Relaxed structures: P3121 BaZnO2(10-12) on P-4m2 AlGaAs2(100) [zincblende (110)]

1 cell of BaZnO2(10-12) on 3 of AlGaAs2(100), with [1-210] along [001]; the film is strained by −1.5% and −3.3% in the plane and +2.5% along its normal. The learned potential PET-MAD placed the film on the substrate, for up to three pairs of terminations. DFT then relaxed up to 6 Å on each side of the interface, with the rest of the substrate held and the rest of the film rigid, and the same atoms of each slab alone.

The interface (18 Al, 36 As, 21 Ba, 18 Ga, 42 O and 21 Zn atoms), relaxed in r2SCAN+rVV10:
156
Lattice="0 5.6719 0 -11.9877 0 0 0 0 57.6" pbc="T T F"
As -9.993 4.082 7.213
As -5.997 4.082 7.213
As -2.001 4.082 7.213
Ga -7.995 5.254 7.904
Ga -3.999 5.254 7.904
Ga -0.003 5.254 7.904
Al -9.99 2.846 9.344
Al -5.994 2.846 9.344
Al -1.998 2.846 9.344
As -7.994 1.431 9.462
As -3.998 1.431 9.462
As -0.002 1.431 9.462
As -9.987 4.216 11.416
As -5.991 4.216 11.416
As -1.995 4.216 11.416
Ga -11.984 5.653 11.46
Ga -7.988 5.653 11.46
Ga -3.992 5.653 11.46
As -7.992 1.421 13.438
As -3.996 1.421 13.438
As 0 1.421 13.438
Al -9.99 2.836 13.438
Al -5.994 2.836 13.438
Al -1.998 2.836 13.438
Ga -7.992 0 15.436
Ga -3.996 0 15.436
Ga 0 0 15.436
As -9.99 4.251 15.436
As -5.994 4.251 15.436
As -1.998 4.251 15.436
As -7.992 1.421 17.434
As -3.996 1.421 17.434
As 0 1.421 17.434
Al -9.99 2.836 17.434
Al -5.994 2.836 17.434
Al -1.998 2.836 17.434
Ga -7.992 0 19.432
Ga -3.996 0 19.432
Ga 0 0 19.432
As -9.99 4.251 19.432
As -5.994 4.251 19.432
As -1.998 4.251 19.432
As -7.992 1.421 21.43
As -3.996 1.421 21.43
As 0 1.421 21.43
Al -9.99 2.836 21.43
Al -5.994 2.836 21.43
Al -1.998 2.836 21.43
Ga -7.992 0 23.428
Ga -3.996 0 23.428
Ga 0 0 23.428
As -9.99 4.251 23.428
As -5.994 4.251 23.428
As -1.998 4.251 23.428
As -7.955 1.425 25.419
As -0.029 1.425 25.405
Al -9.979 2.786 25.366
Al -5.965 2.839 25.431
As -3.983 1.404 25.476
Al -2.016 2.865 25.463
As -9.951 4.29 27.248
Ga -11.949 5.649 27.375
Ga -7.949 5.65 27.389
Ga -4.046 0.012 27.525
As -5.978 4.22 27.455
As -2.023 4.249 27.523
Al -9.879 2.923 29.196
As -11.781 1.334 29.335
Al -1.915 2.595 29.369
As -7.985 1.333 29.478
Al -6.046 2.865 29.494
As -4.173 1.291 29.658
O -9.697 3.898 30.663
O -1.69 3.169 30.988
O -6.322 3.793 30.997
Zn -8.099 2.993 31.282
Ba -1.861 5.63 31.327
Zn -5.204 5.305 31.673
Ba -11.345 2.808 32.225
Ba -8.619 0.005 32.632
Zn -2.479 3.025 32.782
O -3.905 4.237 32.756
O -8.499 3.048 33.206
O -6.126 0.25 33.353
O -1.788 1.445 33.532
O -0.962 4.25 33.569
Ba -5.918 2.878 33.785
O -10.608 1.016 34.002
Zn -0.318 0.222 34.21
Zn -9.301 2.324 34.815
Ba -3.394 5.596 34.869
Zn -6.451 0.173 35.392
O -8.094 1.043 35.666
Ba -0.729 2.876 35.797
O -0.734 0.324 36.149
O -5.027 1.355 36.232
O -5.934 4.179 36.161
O -10.122 3.071 36.406
Ba -10.181 0.01 36.77
O -2.84 3.93 36.82
Zn -4.496 3.033 36.951
Ba -7.566 2.721 37.652
Zn -1.55 5.211 37.653
Zn -10.61 3.015 38.386
O -0.289 3.881 38.463
Ba -4.889 0.032 38.568
O -4.921 3.107 38.937
O -10.153 1.331 39.102
O -9.169 4.186 39.105
O -2.31 0.235 39.273
Ba -2.368 2.846 39.637
O -7.015 1.094 39.687
Zn -8.671 0.197 39.818
Zn -5.726 2.375 40.52
Ba -11.742 5.557 40.519
Zn -2.797 0.179 41.253
O -4.464 1.045 41.33
Ba -9.064 2.868 41.435
O -9.097 0.271 41.804
O -1.357 1.35 41.973
O -2.341 4.167 41.97
O -6.486 3.071 42.14
Ba -6.544 0.01 42.504
O -11.191 3.93 42.554
Zn -0.859 3.033 42.686
Ba -3.929 2.721 43.387
Zn -9.901 5.211 43.388
Zn -6.973 3.015 44.12
O -8.64 3.881 44.197
Ba -1.252 0.032 44.302
O -1.284 3.107 44.671
O -6.516 1.331 44.837
O -5.532 4.186 44.84
O -10.717 0.247 44.995
Ba -10.731 2.922 45.45
O -3.41 1.147 45.514
Zn -5.02 0.175 45.557
Zn -2.075 2.454 46.285
Ba -8.081 5.522 46.262
Zn -11.125 0.309 46.988
Ba -5.348 2.816 47.07
O -0.769 1.248 47.209
O -5.576 0.225 47.533
O -9.53 1.453 47.518
O -2.948 3.361 47.688
O -10.772 4.325 47.843
Ba -3.036 0.156 48.368
Zn -9.383 3.032 48.606
O -7.861 4.268 48.637
Zn -6.191 4.897 49.088
Ba -0.556 2.886 49.254
Ba -9.651 0.112 49.923
O -4.755 4.386 50.083
O -10.213 2.481 50.244
Zn -3.755 2.947 50.308
O -2.529 1.703 50.374

The strained slab of P3121 BaZnO2(10-12) alone (21 Ba, 42 O and 21 Zn atoms), relaxed in r2SCAN+rVV10:
84
Lattice="0 5.6719 0 -11.9877 0 0 0 0 33.6" pbc="T T F"
O -8.909 1.687 6.985
O -1.24 2.463 7.117
Zn -7.701 2.944 7.078
O -6.691 4.383 7.244
Ba -1.817 0.105 7.398
Ba -10.914 2.879 8.072
Zn -5.261 4.9 8.252
O -3.581 4.288 8.726
Zn -2.076 3.03 8.755
Ba -8.413 0.14 8.996
O -0.665 4.337 9.476
O -8.454 3.313 9.611
O -5.875 0.219 9.815
O -1.913 1.463 9.851
O -10.676 1.259 10.094
Zn -0.317 0.314 10.346
Ba -6.07 2.802 10.285
Zn -9.36 2.446 11.029
Ba -3.381 5.542 11.079
Zn -6.448 0.144 11.79
O -8.062 1.101 11.808
Ba -0.679 2.926 11.89
O -0.692 0.26 12.346
O -5.013 1.345 12.524
O -5.944 4.158 12.513
O -10.098 3.062 12.68
Ba -10.157 0.001 13.044
O -2.816 3.921 13.094
Zn -4.472 3.024 13.226
Ba -7.542 2.712 13.927
Zn -1.526 5.202 13.928
Zn -10.586 3.005 14.66
O -0.265 3.871 14.737
Ba -4.865 0.023 14.842
O -4.897 3.098 15.211
O -10.129 1.322 15.377
O -9.145 4.176 15.38
O -2.286 0.226 15.547
Ba -2.344 2.836 15.911
O -6.991 1.085 15.961
Zn -8.647 0.188 16.093
Zn -5.702 2.366 16.795
Ba -11.718 5.548 16.794
Zn -2.773 0.169 17.527
O -4.44 1.035 17.604
Ba -9.04 2.859 17.709
O -9.073 0.262 18.078
O -1.333 1.341 18.247
O -2.317 4.158 18.244
O -6.462 3.062 18.415
Ba -6.52 0.001 18.779
O -11.167 3.921 18.828
Zn -0.835 3.024 18.96
Ba -3.905 2.712 19.661
Zn -9.877 5.202 19.662
Zn -6.949 3.005 20.394
O -8.616 3.871 20.471
Ba -1.228 0.023 20.576
O -1.261 3.098 20.945
O -6.493 1.322 21.111
O -5.508 4.176 21.114
O -10.694 0.238 21.269
Ba -10.707 2.912 21.724
Zn -4.997 0.166 21.831
O -3.386 1.137 21.788
Ba -8.057 5.512 22.536
Zn -2.051 2.445 22.559
Zn -11.101 0.299 23.262
Ba -5.324 2.807 23.344
O -0.745 1.239 23.483
O -5.552 0.216 23.807
O -9.506 1.444 23.792
O -2.924 3.352 23.962
O -10.748 4.316 24.117
Ba -3.012 0.147 24.643
Zn -9.359 3.023 24.88
O -7.838 4.259 24.911
Zn -6.168 4.888 25.362
Ba -0.532 2.877 25.528
Ba -9.627 0.102 26.198
O -4.731 4.377 26.357
O -10.189 2.472 26.519
O -2.505 1.694 26.648
Zn -3.731 2.938 26.582

The interface (18 Al, 36 As, 21 Ba, 18 Ga, 42 O and 21 Zn atoms), relaxed in r2SCAN+rVV10:
156
Lattice="0 5.6719 0 -11.9877 0 0 0 0 57.6" pbc="T T F"
As -9.993 4.082 6.592
As -5.997 4.082 6.592
As -2.001 4.082 6.592
Ga -7.995 5.254 7.284
Ga -3.999 5.254 7.284
Ga -0.003 5.254 7.284
Al -9.99 2.846 8.724
Al -5.994 2.846 8.724
Al -1.998 2.846 8.724
As -7.994 1.431 8.842
As -3.998 1.431 8.842
As -0.002 1.431 8.842
As -9.987 4.216 10.796
As -5.991 4.216 10.796
As -1.995 4.216 10.796
Ga -11.984 5.653 10.839
Ga -7.988 5.653 10.839
Ga -3.992 5.653 10.839
As -7.992 1.421 12.818
As -3.996 1.421 12.818
As 0 1.421 12.818
Al -9.99 2.836 12.818
Al -5.994 2.836 12.818
Al -1.998 2.836 12.818
Ga -7.992 0 14.816
Ga -3.996 0 14.816
Ga 0 0 14.816
As -9.99 4.251 14.816
As -5.994 4.251 14.816
As -1.998 4.251 14.816
As -7.992 1.421 16.814
As -3.996 1.421 16.814
As 0 1.421 16.814
Al -9.99 2.836 16.814
Al -5.994 2.836 16.814
Al -1.998 2.836 16.814
Ga -7.992 0 18.812
Ga -3.996 0 18.812
Ga 0 0 18.812
As -9.99 4.251 18.812
As -5.994 4.251 18.812
As -1.998 4.251 18.812
As -7.992 1.421 20.81
As -3.996 1.421 20.81
As 0 1.421 20.81
Al -9.99 2.836 20.81
Al -5.994 2.836 20.81
Al -1.998 2.836 20.81
Ga -7.992 0 22.808
Ga -3.996 0 22.808
Ga 0 0 22.808
As -9.99 4.251 22.808
As -5.994 4.251 22.808
As -1.998 4.251 22.808
As -7.973 1.412 24.826
As -3.996 1.426 24.8
As 0 1.422 24.783
Al -9.966 2.822 24.784
Al -2.005 2.843 24.83
Al -5.992 2.853 24.817
Ga -0.023 5.619 26.735
Ga -4.002 0.047 26.823
As -9.939 4.295 26.759
As -5.973 4.263 26.824
Ga -7.922 0.053 26.887
As -2.031 4.228 26.87
Al -9.93 2.457 28.299
As -11.892 1.241 28.747
As -4.03 1.431 28.849
Al -1.836 2.776 28.871
Al -6.062 2.899 28.863
As -7.95 1.351 29.033
Zn -4.648 5.215 30.236
O -6.046 3.902 30.298
O -1.642 3.293 30.505
Ba -1.456 0.678 31.404
O -3.627 5.046 31.784
Ba -8.128 5.047 31.864
Zn -2.49 3.514 32.175
Ba -5.672 2.391 32.622
Zn -11.388 4.893 33.167
O -11.217 1.104 33.288
O -1.203 4.513 33.35
O -3.187 2.289 33.529
O -9.808 3.997 33.481
O -6.166 4.598 33.491
O -7.955 1.297 33.662
Zn -9.652 2.127 33.838
Ba -3.695 5.315 34.257
Zn -6.843 0.117 34.796
Ba -0.709 2.469 34.956
O -5.455 1.402 35.526
Zn -3.812 2.341 35.56
Ba -9.975 5.287 35.879
O -10.058 2.208 36.127
O -2.434 1.124 36.359
O -3.312 3.902 36.47
O -7.453 5.103 36.49
Ba -7.511 2.492 36.854
O -0.17 4.244 36.904
Zn -1.826 5.141 37.035
Zn -10.868 2.963 37.737
Ba -4.896 5.453 37.736
O -9.607 4.293 38.546
Zn -7.94 5.16 38.469
Ba -2.219 2.47 38.652
O -2.251 5.067 39.02
O -7.483 1.171 39.186
O -6.499 3.988 39.189
O -11.628 2.267 39.357
Ba -11.686 5.328 39.721
O -4.345 1.408 39.771
Zn -6.001 2.305 39.902
Zn -3.056 0.127 40.604
Ba -9.072 2.617 40.603
Zn -0.128 2.323 41.337
O -1.794 1.458 41.414
Ba -6.394 5.306 41.519
O -6.427 2.231 41.887
O -10.675 1.152 42.056
O -11.659 4.007 42.053
O -3.816 5.103 42.224
Ba -3.874 2.492 42.588
O -8.521 4.244 42.638
Zn -10.177 5.141 42.769
Zn -7.231 2.963 43.471
Ba -1.26 5.453 43.47
Zn -4.303 5.16 44.204
O -5.97 4.293 44.281
Ba -10.57 2.47 44.386
O -10.602 5.067 44.755
O -3.847 1.171 44.92
O -2.862 3.988 44.923
O -8.028 2.297 45.088
Ba -8.088 5.345 45.376
O -0.709 1.431 45.557
Zn -2.385 2.311 45.649
Zn -11.419 0.071 46.314
Ba -5.408 2.587 46.385
Zn -8.448 2.266 47.141
O -10.125 1.371 47.161
Ba -2.718 5.3 47.352
O -7.005 1.061 47.63
O -2.831 2.366 47.643
O -8.181 4.035 47.782
O -0.123 4.958 47.879
Ba -0.225 2.417 48.187
Zn -6.594 5.024 48.173
O -4.927 4.367 48.507
Ba -9.814 5.304 49.201
Zn -3.706 2.894 49.309
O -2.525 4.535 50.03
O -11.205 3.626 50.448
Zn -0.856 4.243 50.485
O -4.413 2.003 50.73
Ba -4.641 5.416 51.004

The strained slab of P3121 BaZnO2(10-12) alone (21 Ba, 42 O and 21 Zn atoms), relaxed in r2SCAN+rVV10:
84
Lattice="0 5.6719 0 -11.9877 0 0 0 0 34.56" pbc="T T F"
Ba -1.483 5.446 6.891
O -1.686 2.066 7.133
O -6.879 3.675 7.431
Zn -5.247 4.309 7.412
O -3.576 4.582 7.875
Zn -2.4 2.913 8.586
Ba -8.268 5.331 8.724
O -1.181 4.423 9.371
Ba -5.843 2.449 9.703
Zn -11.491 5.057 9.71
O -5.962 4.993 9.993
O -9.906 4.069 10.145
O -11.039 1.088 10.248
O -3.252 2.391 10.253
Ba -3.371 5.338 10.547
O -7.929 1.402 10.71
Zn -9.604 2.293 10.757
Ba -0.677 2.602 11.479
Zn -6.649 0.098 11.569
O -5.377 1.466 12.323
Zn -3.699 2.345 12.257
Ba -9.979 5.362 12.529
O -10.019 2.297 12.809
O -2.24 1.2 12.977
O -3.286 4.054 12.958
O -7.431 5.119 13.152
Ba -7.49 2.508 13.515
O -0.148 4.26 13.565
Zn -1.805 5.157 13.697
Zn -10.847 2.979 14.399
Ba -4.875 5.469 14.398
Zn -7.919 5.175 15.131
O -9.585 4.309 15.208
Ba -2.198 2.486 15.313
O -2.23 5.083 15.682
O -7.462 1.187 15.848
O -6.478 4.004 15.851
O -11.607 2.283 16.019
O -4.324 1.424 16.433
Ba -11.665 5.344 16.383
Zn -5.98 2.321 16.564
Zn -3.035 0.143 17.266
Ba -9.051 2.633 17.265
Zn -0.106 2.339 17.998
O -1.773 1.473 18.076
Ba -6.373 5.322 18.181
O -6.406 2.247 18.549
O -10.653 1.168 18.718
O -11.638 4.023 18.715
O -3.795 5.119 18.886
Ba -3.853 2.508 19.25
O -8.499 4.26 19.3
Zn -10.156 5.157 19.431
Zn -7.21 2.979 20.133
Ba -1.238 5.469 20.132
O -5.949 4.309 20.943
Zn -4.282 5.175 20.866
Ba -10.549 2.486 21.048
O -10.581 5.083 21.416
O -3.825 1.187 21.582
O -2.841 4.004 21.585
O -8.007 2.313 21.75
Ba -8.067 5.36 22.038
O -0.688 1.447 22.219
Zn -2.364 2.327 22.311
Zn -11.397 0.087 22.976
Ba -5.387 2.603 23.047
O -10.103 1.386 23.823
Zn -8.427 2.281 23.802
Ba -2.697 5.316 24.014
O -6.984 1.077 24.291
O -2.81 2.382 24.305
O -8.16 4.05 24.444
O -0.102 4.974 24.54
Ba -0.203 2.433 24.849
Zn -6.573 5.04 24.835
O -4.906 4.383 25.169
Ba -9.792 5.319 25.863
Zn -3.685 2.909 25.971
O -2.504 4.551 26.692
O -11.184 3.642 27.11
Zn -0.834 4.259 27.147
O -4.392 2.018 27.392
Ba -4.619 5.431 27.666

The interface (18 Al, 36 As, 21 Ba, 18 Ga, 42 O and 21 Zn atoms), relaxed in r2SCAN+rVV10:
156
Lattice="0 5.6719 0 -11.9877 0 0 0 0 57.6" pbc="T T F"
As -9.993 4.082 6.601
As -5.997 4.082 6.601
As -2.001 4.082 6.601
Ga -7.995 5.254 7.293
Ga -3.999 5.254 7.293
Ga -0.003 5.254 7.293
Al -9.99 2.846 8.732
Al -5.994 2.846 8.732
Al -1.998 2.846 8.732
As -7.994 1.431 8.85
As -3.998 1.431 8.85
As -0.002 1.431 8.85
As -9.987 4.216 10.805
As -5.991 4.216 10.805
As -1.995 4.216 10.805
Ga -11.984 5.653 10.848
Ga -7.988 5.653 10.848
Ga -3.992 5.653 10.848
As -7.992 1.421 12.826
As -3.996 1.421 12.826
As 0 1.421 12.826
Al -9.99 2.836 12.826
Al -5.994 2.836 12.826
Al -1.998 2.836 12.826
Ga -7.992 0 14.824
Ga -3.996 0 14.824
Ga 0 0 14.824
As -9.99 4.251 14.824
As -5.994 4.251 14.824
As -1.998 4.251 14.824
As -7.992 1.421 16.822
As -3.996 1.421 16.822
As 0 1.421 16.822
Al -9.99 2.836 16.822
Al -5.994 2.836 16.822
Al -1.998 2.836 16.822
Ga -7.992 0 18.82
Ga -3.996 0 18.82
Ga 0 0 18.82
As -9.99 4.251 18.82
As -5.994 4.251 18.82
As -1.998 4.251 18.82
As -7.992 1.421 20.818
As -3.996 1.421 20.818
As 0 1.421 20.818
Al -9.99 2.836 20.818
Al -5.994 2.836 20.818
Al -1.998 2.836 20.818
Ga -7.992 0 22.816
Ga -3.996 0 22.816
Ga 0 0 22.816
As -9.99 4.251 22.816
As -5.994 4.251 22.816
As -1.998 4.251 22.816
As -7.974 1.452 24.738
As -0.029 1.421 24.824
Al -10.017 2.817 24.791
Al -2.006 2.851 24.818
As -3.994 1.4 24.858
Al -5.969 2.857 24.859
As -10.022 4.271 26.741
Ga -8.025 5.644 26.652
As -1.966 4.301 26.837
Ga -11.931 0.085 26.887
As -6.015 4.214 26.943
Ga -4.027 5.664 26.9
Al -1.945 2.458 28.394
As -8.131 1.411 28.531
Al -9.982 3.039 28.832
Al -6.037 2.613 28.892
As -3.92 1.274 29.018
As -11.866 1.404 29.042
Zn -9.42 0.203 30.216
O -9.946 4.056 30.241
O -6.259 3.099 30.545
Ba -6.225 5.519 30.876
O -8.534 1.037 31.67
Ba -1.267 0.182 32.028
Zn -7.293 2.492 32.044
Ba -10.52 3.156 32.677
O -6.051 1.217 33.107
Zn -4.291 0.704 33.178
O -11.077 0.797 33.24
O -3.86 4.56 33.312
O -2.69 1.587 33.554
O -8.016 3.459 33.559
O -0.738 4.165 33.902
Ba -8.445 0.371 34.088
Zn -2.46 3.405 34.052
Ba -5.521 3.212 34.827
Zn -11.599 5.541 34.794
Zn -8.571 3.376 35.558
O -10.213 4.309 35.576
Ba -2.799 0.364 35.902
O -2.874 3.456 36.112
O -7.146 4.548 36.324
O -8.114 1.747 36.375
O -0.262 0.598 36.455
Ba -0.32 3.208 36.819
O -4.966 1.457 36.869
Zn -6.623 0.56 37
Ba -9.693 0.248 37.701
Zn -3.677 2.738 37.702
Zn -0.749 0.541 38.435
O -2.416 1.407 38.512
Ba -7.016 3.231 38.617
O -7.048 0.634 38.986
O -11.296 1.712 39.154
O -0.292 4.53 39.151
O -4.437 3.433 39.322
Ba -4.495 0.373 39.686
O -9.142 4.293 39.736
Zn -10.798 3.396 39.867
Ba -1.881 3.084 40.568
Zn -7.853 5.574 40.569
Zn -4.924 3.377 41.302
O -6.591 4.243 41.379
Ba -11.191 0.395 41.484
O -11.224 3.47 41.853
O -4.468 1.694 42.018
O -3.484 4.548 42.022
O -8.613 0.598 42.189
O -1.33 1.457 42.603
Ba -8.671 3.208 42.553
Zn -2.986 0.56 42.734
Ba -6.056 0.248 43.435
Zn -0.041 2.738 43.436
Zn -9.1 0.541 44.169
O -10.767 1.407 44.246
Ba -3.379 3.231 44.351
O -3.411 0.634 44.72
O -7.659 1.712 44.889
O -8.643 4.53 44.886
O -0.819 3.421 45.036
Ba -0.876 0.339 45.323
O -5.525 4.338 45.533
Zn -7.163 3.399 45.591
Zn -4.172 5.577 46.317
Ba -10.198 3.117 46.401
Zn -1.25 3.319 47.033
O -2.944 4.172 47.082
Ba -7.445 0.423 47.209
O -7.664 3.403 47.542
O -0.81 1.602 47.66
O -11.889 4.578 47.724
O -4.758 0.743 47.911
Zn -11.235 0.577 48.14
Ba -5.113 3.204 48.322
O -9.605 1.286 48.513
Ba -2.33 5.647 49.079
Zn -8.375 2.838 49.241
O -6.989 1.325 49.786
Zn -5.539 0.276 49.958
O -4.311 4.704 50.274
O -8.987 3.752 50.688
Ba -9.03 0.364 50.993

The strained slab of P3121 BaZnO2(10-12) alone (21 Ba, 42 O and 21 Zn atoms), relaxed in r2SCAN+rVV10:
84
Lattice="0 5.6719 0 -11.9877 0 0 0 0 34.56" pbc="T T F"
Ba -6.675 0.368 6.878
O -6.685 3.721 7.145
O -11.381 4.685 7.581
Zn -10.158 0.266 7.904
O -8.695 1.302 8.069
Zn -7.318 2.86 8.62
Ba -1.363 5.654 8.791
O -6.097 1.27 9.343
Ba -10.571 3.191 9.557
Zn -4.45 0.573 9.7
O -10.898 0.707 9.931
O -3.78 4.577 10.122
O -2.888 1.593 10.203
O -8.029 3.407 10.315
Ba -8.224 0.412 10.657
Zn -2.437 3.313 10.82
O -0.746 4.169 10.752
Ba -5.479 3.117 11.434
Zn -11.51 5.566 11.532
Zn -8.515 3.399 12.278
O -10.172 4.31 12.313
Ba -2.826 0.341 12.543
O -2.866 3.431 12.813
O -8.105 1.695 12.991
O -7.026 4.527 12.967
O -0.261 0.599 13.146
Ba -0.319 3.21 13.51
O -4.965 1.459 13.56
Zn -6.622 0.561 13.691
Ba -9.692 0.25 14.392
Zn -3.676 2.74 14.393
Zn -0.748 0.543 15.125
O -2.415 1.409 15.202
Ba -7.015 3.233 15.308
O -7.047 0.636 15.676
O -11.295 1.714 15.845
O -0.291 4.531 15.842
O -4.436 3.435 16.013
Ba -4.494 0.374 16.377
O -9.141 4.295 16.427
Zn -10.797 3.397 16.558
Ba -1.88 3.086 17.259
Zn -7.852 5.576 17.26
Zn -4.923 3.379 17.993
O -6.59 4.245 18.07
Ba -11.19 0.397 18.175
O -11.223 3.472 18.544
O -4.467 1.695 18.709
O -3.483 4.55 18.712
O -8.612 0.599 18.88
Ba -8.67 3.21 19.244
O -1.329 1.459 19.294
Zn -2.985 0.561 19.425
Ba -6.055 0.25 20.126
Zn -0.04 2.74 20.127
Zn -9.099 0.543 20.86
O -10.766 1.409 20.937
Ba -3.378 3.233 21.042
O -3.41 0.636 21.411
O -7.658 1.714 21.579
O -8.642 4.531 21.576
O -0.818 3.423 21.727
Ba -0.875 0.341 22.014
O -5.524 4.34 22.224
Zn -7.162 3.4 22.282
Zn -4.171 5.579 23.008
Ba -10.197 3.118 23.092
Zn -1.249 3.321 23.724
O -2.943 4.174 23.773
Ba -7.444 0.425 23.9
O -7.663 3.405 24.233
O -0.809 1.603 24.351
O -11.888 4.579 24.415
O -4.757 0.745 24.602
Zn -11.234 0.578 24.831
Ba -5.112 3.205 25.013
O -9.604 1.287 25.204
Ba -2.329 5.649 25.77
Zn -8.374 2.84 25.932
O -6.988 1.327 26.477
Zn -5.538 0.277 26.649
O -4.31 4.705 26.965
O -8.986 3.753 27.379
Ba -9.028 0.365 27.684
